Relaxed structures from a DFT study of a single Al adatom on Al(110)

They can include metastable forms and reference structures, such as a clean host or a free molecule. Learned potentials proposed many of the starting structures, and made any amorphous part.

A clean slab (Al84), relaxed in r2SCAN+rVV10 with the first 36 atoms held:
84
Lattice="11.284 0 0 0 11.9685 0 0 0 24" pbc="T T F"
Al 0 0 2
Al 2.821 0 2
Al 5.642 0 2
Al 8.463 0 2
Al 0 3.99 2
Al 2.821 3.99 2
Al 5.642 3.99 2
Al 8.463 3.99 2
Al 0 7.979 2
Al 2.821 7.979 2
Al 5.642 7.979 2
Al 8.463 7.979 2
Al 1.411 1.995 3.41
Al 4.231 1.995 3.41
Al 7.053 1.995 3.41
Al 9.874 1.995 3.41
Al 1.411 5.984 3.41
Al 4.231 5.984 3.41
Al 7.053 5.984 3.41
Al 9.874 5.984 3.41
Al 1.411 9.974 3.41
Al 4.231 9.974 3.41
Al 7.053 9.974 3.41
Al 9.874 9.974 3.41
Al 0 0 4.821
Al 2.821 0 4.821
Al 5.642 0 4.821
Al 8.463 0 4.821
Al 0 3.99 4.821
Al 2.821 3.99 4.821
Al 5.642 3.99 4.821
Al 8.463 3.99 4.821
Al 0 7.979 4.821
Al 2.821 7.979 4.821
Al 5.642 7.979 4.821
Al 8.463 7.979 4.821
Al 1.411 1.995 6.263
Al 4.231 1.995 6.263
Al 7.053 1.995 6.263
Al 9.874 1.995 6.263
Al 1.411 5.984 6.263
Al 4.231 5.984 6.263
Al 7.053 5.984 6.263
Al 9.874 5.984 6.263
Al 1.411 9.974 6.263
Al 4.231 9.974 6.263
Al 7.053 9.974 6.263
Al 9.874 9.974 6.263
Al 0 0 7.668
Al 2.821 0 7.668
Al 5.642 0 7.668
Al 8.463 0 7.668
Al 0 3.99 7.668
Al 2.821 3.99 7.668
Al 5.642 3.99 7.668
Al 8.463 3.99 7.668
Al 0 7.979 7.668
Al 2.821 7.979 7.668
Al 5.642 7.979 7.668
Al 8.463 7.979 7.668
Al 1.411 1.995 9.152
Al 4.231 1.995 9.152
Al 7.053 1.995 9.152
Al 9.874 1.995 9.152
Al 1.411 5.984 9.152
Al 4.231 5.984 9.152
Al 7.053 5.984 9.152
Al 9.874 5.984 9.152
Al 1.411 9.974 9.152
Al 4.231 9.974 9.152
Al 7.053 9.974 9.152
Al 9.874 9.974 9.152
Al 0 0 10.436
Al 2.821 0 10.436
Al 5.642 0 10.436
Al 8.463 0 10.436
Al 0 3.99 10.436
Al 2.821 3.99 10.436
Al 5.642 3.99 10.436
Al 8.463 3.99 10.436
Al 0 7.979 10.436
Al 2.821 7.979 10.436
Al 5.642 7.979 10.436
Al 8.463 7.979 10.436

A clean slab (Al84), relaxed in PBEsol with the first 36 atoms held:
84
Lattice="11.3542 0 0 0 12.0429 0 0 0 24.1493" pbc="T T F"
Al 0 0 2.012
Al 2.839 0 2.012
Al 5.677 0 2.012
Al 8.516 0 2.012
Al 0 4.014 2.012
Al 2.839 4.014 2.012
Al 5.677 4.014 2.012
Al 8.516 4.014 2.012
Al 0 8.029 2.012
Al 2.839 8.029 2.012
Al 5.677 8.029 2.012
Al 8.516 8.029 2.012
Al 1.419 2.007 3.432
Al 4.258 2.007 3.432
Al 7.096 2.007 3.432
Al 9.935 2.007 3.432
Al 1.419 6.021 3.432
Al 4.258 6.021 3.432
Al 7.096 6.021 3.432
Al 9.935 6.021 3.432
Al 1.419 10.036 3.432
Al 4.258 10.036 3.432
Al 7.096 10.036 3.432
Al 9.935 10.036 3.432
Al 0 0 4.851
Al 2.839 0 4.851
Al 5.677 0 4.851
Al 8.516 0 4.851
Al 0 4.014 4.851
Al 2.839 4.014 4.851
Al 5.677 4.014 4.851
Al 8.516 4.014 4.851
Al 0 8.029 4.851
Al 2.839 8.029 4.851
Al 5.677 8.029 4.851
Al 8.516 8.029 4.851
Al 1.419 2.007 6.295
Al 4.258 2.007 6.295
Al 7.096 2.007 6.295
Al 9.935 2.007 6.295
Al 1.419 6.021 6.295
Al 4.258 6.021 6.295
Al 7.096 6.021 6.295
Al 9.935 6.021 6.295
Al 1.419 10.036 6.295
Al 4.258 10.036 6.295
Al 7.096 10.036 6.295
Al 9.935 10.036 6.295
Al 0 0 7.698
Al 2.839 0 7.698
Al 5.677 0 7.698
Al 8.516 0 7.698
Al 0 4.014 7.698
Al 2.839 4.014 7.698
Al 5.677 4.014 7.698
Al 8.516 4.014 7.698
Al 0 8.029 7.698
Al 2.839 8.029 7.698
Al 5.677 8.029 7.698
Al 8.516 8.029 7.698
Al 1.419 2.007 9.196
Al 4.258 2.007 9.196
Al 7.096 2.007 9.196
Al 9.935 2.007 9.196
Al 1.419 6.021 9.196
Al 4.258 6.021 9.196
Al 7.096 6.021 9.196
Al 9.935 6.021 9.196
Al 1.419 10.036 9.196
Al 4.258 10.036 9.196
Al 7.096 10.036 9.196
Al 9.935 10.036 9.196
Al 0 0 10.477
Al 2.839 0 10.477
Al 5.677 0 10.477
Al 8.516 0 10.477
Al 0 4.014 10.477
Al 2.839 4.014 10.477
Al 5.677 4.014 10.477
Al 8.516 4.014 10.477
Al 0 8.029 10.477
Al 2.839 8.029 10.477
Al 5.677 8.029 10.477
Al 8.516 8.029 10.477

A clean slab (Al84), relaxed in RPBE with the first 36 atoms held:
84
Lattice="11.4993 0 0 0 12.1969 0 0 0 24.4579" pbc="T T F"
Al 0 0 2.038
Al 2.875 0 2.038
Al 5.75 0 2.038
Al 8.625 0 2.038
Al 0 4.066 2.038
Al 2.875 4.066 2.038
Al 5.75 4.066 2.038
Al 8.625 4.066 2.038
Al 0 8.131 2.038
Al 2.875 8.131 2.038
Al 5.75 8.131 2.038
Al 8.625 8.131 2.038
Al 1.437 2.033 3.476
Al 4.312 2.033 3.476
Al 7.187 2.033 3.476
Al 10.062 2.033 3.476
Al 1.437 6.098 3.476
Al 4.312 6.098 3.476
Al 7.187 6.098 3.476
Al 10.062 6.098 3.476
Al 1.437 10.164 3.476
Al 4.312 10.164 3.476
Al 7.187 10.164 3.476
Al 10.062 10.164 3.476
Al 0 0 4.913
Al 2.875 0 4.913
Al 5.75 0 4.913
Al 8.625 0 4.913
Al 0 4.066 4.913
Al 2.875 4.066 4.913
Al 5.75 4.066 4.913
Al 8.625 4.066 4.913
Al 0 8.131 4.913
Al 2.875 8.131 4.913
Al 5.75 8.131 4.913
Al 8.625 8.131 4.913
Al 1.437 2.033 6.375
Al 4.312 2.033 6.375
Al 7.187 2.033 6.375
Al 10.062 2.033 6.375
Al 1.437 6.098 6.375
Al 4.312 6.098 6.375
Al 7.187 6.098 6.375
Al 10.062 6.098 6.375
Al 1.437 10.164 6.375
Al 4.312 10.164 6.375
Al 7.187 10.164 6.375
Al 10.062 10.164 6.375
Al 0 0 7.793
Al 2.875 0 7.793
Al 5.75 0 7.793
Al 8.625 0 7.793
Al 0 4.066 7.793
Al 2.875 4.066 7.793
Al 5.75 4.066 7.793
Al 8.625 4.066 7.793
Al 0 8.131 7.793
Al 2.875 8.131 7.793
Al 5.75 8.131 7.793
Al 8.625 8.131 7.793
Al 1.437 2.033 9.315
Al 4.312 2.033 9.315
Al 7.187 2.033 9.315
Al 10.062 2.033 9.315
Al 1.437 6.098 9.315
Al 4.312 6.098 9.315
Al 7.187 6.098 9.315
Al 10.062 6.098 9.315
Al 1.437 10.164 9.315
Al 4.312 10.164 9.315
Al 7.187 10.164 9.315
Al 10.062 10.164 9.315
Al 0 0 10.608
Al 2.875 0 10.608
Al 5.75 0 10.608
Al 8.625 0 10.608
Al 0 4.066 10.608
Al 2.875 4.066 10.608
Al 5.75 4.066 10.608
Al 8.625 4.066 10.608
Al 0 8.131 10.608
Al 2.875 8.131 10.608
Al 5.75 8.131 10.608
Al 8.625 8.131 10.608
